Relaxed structures: La2RhAs2

Films of La2RhAs2 with (11-20) faces were cut to different thicknesses. Each has the bulk's composition, and bare surfaces. Indices refer to the conventional cell of the ordered crystal (P63/mmc). The in-plane lattice was held at the bulk's, and all atoms relaxed.

La2RhAs2 (P63/mmc), relaxed in PBEsol:
{"group": "P6_3/mmc", "cell": {"a": 4.247, "c": 15.49}, "sites": [["As", "2a", 0, 0, 0], ["As", "2c", "1/3", "2/3", 0.25], ["La", "4f", "1/3", "2/3", 0.6168], ["Rh", "2b", 0, 0, 0.25]]}

La2RhAs2 (P63/mmc), relaxed in r2SCAN+rVV10:
{"group": "P6_3/mmc", "cell": {"a": 4.274, "c": 15.663}, "sites": [["As", "2a", 0, 0, 0], ["As", "2c", "1/3", "2/3", 0.25], ["La", "4f", "1/3", "2/3", 0.6167], ["Rh", "2b", 0, 0, 0.25]]}

The (11-20) surface of La2RhAs2 (P63/mmc), 4.2 Å film, relaxed in r2SCAN:
20
Lattice="15.7406 0 0 0 7.4281 0 0 0 15.1236" pbc="T T F"
As 11.805 1.085 6.187
As 3.935 6.343 6.187
La 1.963 1.553 6.681
La 5.907 1.553 6.681
La 9.833 5.875 6.681
La 13.777 5.875 6.681
Rh 11.805 3.443 6.916
Rh 3.935 3.985 6.916
As 0 3.714 6.964
As 7.87 3.714 6.964
As 0 0 8.16
As 7.87 0 8.16
Rh 3.935 0.271 8.208
Rh 11.805 7.157 8.208
La 9.833 2.161 8.443
La 13.777 2.161 8.443
La 1.963 5.267 8.443
La 5.907 5.267 8.443
As 3.935 2.629 8.936
As 11.805 4.799 8.936

The (11-20) surface of La2RhAs2 (P63/mmc), 4.2 Å film, relaxed in PBEsol:
20
Lattice="15.4903 0 0 0 7.3564 0 0 0 15.1236" pbc="T T F"
As 11.618 1.083 6.174
As 3.873 6.273 6.174
La 1.957 1.554 6.669
La 5.788 1.554 6.669
La 9.702 5.802 6.669
La 13.533 5.802 6.669
Rh 11.618 3.432 6.91
Rh 3.873 3.925 6.91
As 0 3.678 7.024
As 7.745 3.678 7.024
As 0 0 8.099
As 7.745 0 8.099
Rh 3.873 0.246 8.214
Rh 11.618 7.11 8.214
La 9.702 2.124 8.454
La 13.533 2.124 8.454
La 1.957 5.232 8.454
La 5.788 5.232 8.454
As 3.873 2.595 8.95
As 11.618 4.761 8.95

The (11-20) surface of La2RhAs2 (P63/mmc), 4.2 Å film, relaxed in r2SCAN+rVV10:
20
Lattice="15.664 0 0 0 7.4027 0 0 0 15.1236" pbc="T T F"
As 11.748 1.104 6.182
As 3.916 6.299 6.182
La 1.956 1.536 6.673
La 5.876 1.536 6.673
La 9.788 5.866 6.673
La 13.708 5.866 6.673
Rh 11.748 3.459 6.916
Rh 3.916 3.944 6.916
As 0 3.701 6.95
As 7.832 3.701 6.95
As 0 0 8.174
As 7.832 0 8.174
Rh 3.916 0.243 8.207
Rh 11.748 7.16 8.207
La 9.788 2.165 8.45
La 13.708 2.165 8.45
La 1.956 5.238 8.45
La 5.876 5.238 8.45
As 3.916 2.597 8.941
As 11.748 4.805 8.941

The (11-20) surface of La2RhAs2 (P63/mmc), 6.4 Å film, relaxed in r2SCAN:
30
Lattice="15.7406 0 0 0 7.4281 0 0 0 17.2472" pbc="T T F"
As 11.805 1.021 6.447
As 3.935 6.407 6.447
As 0 3.714 6.519
As 7.87 3.714 6.519
La 1.916 1.45 6.578
La 5.954 1.45 6.578
La 9.786 5.978 6.578
La 13.824 5.978 6.578
Rh 11.805 3.575 6.68
Rh 3.935 3.853 6.68
As 0 0 8.624
As 7.87 0 8.624
Rh 3.935 0.158 8.624
La 9.7 2.428 8.624
La 13.911 2.428 8.624
As 3.935 2.556 8.624
As 11.805 4.872 8.624
La 1.829 5 8.624
La 6.041 5 8.624
Rh 11.805 7.27 8.624
Rh 11.805 3.575 10.567
Rh 3.935 3.853 10.567
La 1.916 1.45 10.669
La 5.954 1.45 10.669
As 0 3.714 10.729
As 7.87 3.714 10.729
La 9.786 5.978 10.669
La 13.824 5.978 10.669
As 11.805 1.021 10.8
As 3.935 6.407 10.8

The (11-20) surface of La2RhAs2 (P63/mmc), 6.4 Å film, relaxed in PBEsol:
30
Lattice="15.4903 0 0 0 7.3564 0 0 0 17.2472" pbc="T T F"
As 11.618 1.056 6.439
As 3.873 6.3 6.439
As 0 3.678 6.549
As 7.745 3.678 6.549
La 1.895 1.415 6.608
La 5.85 1.415 6.608
La 9.64 5.941 6.608
La 13.596 5.941 6.608
Rh 11.618 3.566 6.673
Rh 3.873 3.791 6.673
As 0 0 8.624
As 7.745 0 8.624
Rh 3.873 0.076 8.624
La 9.575 2.425 8.624
La 13.661 2.425 8.624
As 3.873 2.486 8.624
La 1.83 4.931 8.624
La 5.916 4.931 8.624
As 11.618 4.871 8.624
Rh 11.618 7.28 8.624
La 1.895 1.415 10.639
La 5.85 1.415 10.639
Rh 11.618 3.566 10.574
Rh 3.873 3.791 10.574
La 9.64 5.941 10.639
La 13.596 5.941 10.639
As 0 3.678 10.698
As 7.745 3.678 10.698
As 11.618 1.056 10.808
As 3.873 6.3 10.808

The (11-20) surface of La2RhAs2 (P63/mmc), 6.4 Å film, relaxed in r2SCAN+rVV10:
30
Lattice="15.664 0 0 0 7.4027 0 0 0 17.2472" pbc="T T F"
As 11.748 1.037 6.446
As 3.916 6.365 6.446
As 0 3.701 6.519
As 7.832 3.701 6.519
La 1.907 1.43 6.578
La 5.925 1.43 6.578
La 9.739 5.973 6.578
La 13.757 5.973 6.578
Rh 11.748 3.584 6.678
Rh 3.916 3.819 6.678
As 0 0 8.624
As 7.832 0 8.624
Rh 3.916 0.134 8.624
La 9.656 2.431 8.624
La 13.84 2.431 8.624
As 3.916 2.527 8.624
As 11.748 4.875 8.624
La 1.824 4.972 8.624
La 6.008 4.972 8.624
Rh 11.748 7.269 8.624
Rh 11.748 3.584 10.57
Rh 3.916 3.819 10.57
La 1.907 1.43 10.67
La 5.925 1.43 10.67
As 0 3.701 10.728
As 7.832 3.701 10.728
La 9.739 5.973 10.67
La 13.757 5.973 10.67
As 11.748 1.037 10.801
As 3.916 6.365 10.801

The (11-20) surface of La2RhAs2 (P63/mmc), 8.5 Å film, relaxed in r2SCAN:
40
Lattice="15.7406 0 0 0 7.4281 0 0 0 19.3708" pbc="T T F"
As 11.805 1.156 6.306
As 3.935 6.272 6.306
As 0 3.714 6.538
As 7.87 3.714 6.538
La 1.93 1.44 6.647
La 5.94 1.44 6.647
La 9.8 5.989 6.647
La 13.811 5.989 6.647
Rh 11.805 3.625 6.756
Rh 3.935 3.803 6.756
Rh 3.935 0.058 8.407
Rh 11.805 7.37 8.407
As 0 0 8.483
As 7.87 0 8.483
La 9.704 2.433 8.49
La 13.907 2.433 8.49
La 1.834 4.995 8.49
La 6.036 4.995 8.49
As 3.935 2.537 8.802
As 11.805 4.891 8.802
As 11.805 1.177 10.569
As 3.935 6.252 10.569
La 1.834 1.281 10.881
La 6.036 1.281 10.881
As 0 3.714 10.888
As 7.87 3.714 10.888
La 9.704 6.148 10.881
La 13.907 6.148 10.881
Rh 11.805 3.656 10.964
Rh 3.935 3.773 10.964
Rh 3.935 0.089 12.615
Rh 11.805 7.339 12.615
La 9.8 2.275 12.723
La 13.811 2.275 12.723
La 1.93 5.154 12.723
La 5.94 5.154 12.723
As 0 0 12.832
As 7.87 0 12.832
As 3.935 2.558 13.064
As 11.805 4.87 13.064

The (11-20) surface of La2RhAs2 (P63/mmc), 8.5 Å film, relaxed in PBEsol:
40
Lattice="15.4903 0 0 0 7.3564 0 0 0 19.3708" pbc="T T F"
As 11.618 1.169 6.314
As 3.873 6.187 6.314
As 0 3.678 6.571
As 7.745 3.678 6.571
La 1.909 1.411 6.673
La 5.836 1.411 6.673
La 9.654 5.945 6.673
La 13.581 5.945 6.673
Rh 11.618 3.603 6.772
Rh 3.873 3.753 6.772
Rh 3.873 0.028 8.417
Rh 11.618 7.328 8.417
As 0 0 8.505
As 7.745 0 8.505
La 9.555 2.426 8.521
La 13.681 2.426 8.521
La 1.809 4.931 8.521
La 5.936 4.931 8.521
As 3.873 2.489 8.807
As 11.618 4.868 8.807
As 11.618 1.189 10.564
As 3.873 6.167 10.564
La 1.809 1.252 10.85
La 5.936 1.252 10.85
As 0 3.678 10.866
As 7.745 3.678 10.866
La 9.555 6.104 10.85
La 13.681 6.104 10.85
Rh 11.618 3.65 10.954
Rh 3.873 3.706 10.954
Rh 3.873 0.075 12.599
Rh 11.618 7.282 12.599
La 9.654 2.267 12.698
La 13.581 2.267 12.698
La 1.909 5.089 12.698
La 5.836 5.089 12.698
As 0 0 12.8
As 7.745 0 12.8
As 3.873 2.509 13.057
As 11.618 4.847 13.057

The (11-20) surface of La2RhAs2 (P63/mmc), 8.5 Å film, relaxed in r2SCAN+rVV10:
40
Lattice="15.664 0 0 0 7.4027 0 0 0 19.3708" pbc="T T F"
As 11.748 1.165 6.308
As 3.916 6.238 6.308
As 0 3.701 6.537
As 7.832 3.701 6.537
La 1.921 1.425 6.646
La 5.911 1.425 6.646
La 9.753 5.978 6.646
La 13.743 5.978 6.646
Rh 11.748 3.629 6.758
Rh 3.916 3.773 6.758
Rh 3.916 0.041 8.41
Rh 11.748 7.362 8.41
As 0 0 8.497
As 7.832 0 8.497
La 9.656 2.435 8.5
La 13.84 2.435 8.5
La 1.824 4.967 8.5
La 6.008 4.967 8.5
As 3.916 2.514 8.803
As 11.748 4.889 8.803
As 11.748 1.187 10.568
As 3.916 6.215 10.568
La 1.824 1.266 10.871
La 6.008 1.266 10.871
As 0 3.701 10.874
As 7.832 3.701 10.874
La 9.656 6.137 10.871
La 13.84 6.137 10.871
Rh 3.916 3.742 10.96
Rh 11.748 3.661 10.96
Rh 3.916 0.072 12.613
Rh 11.748 7.331 12.613
La 9.753 2.277 12.725
La 13.743 2.277 12.725
La 1.921 5.126 12.725
La 5.911 5.126 12.725
As 0 0 12.834
As 7.832 0 12.834
As 3.916 2.536 13.063
As 11.748 4.866 13.063
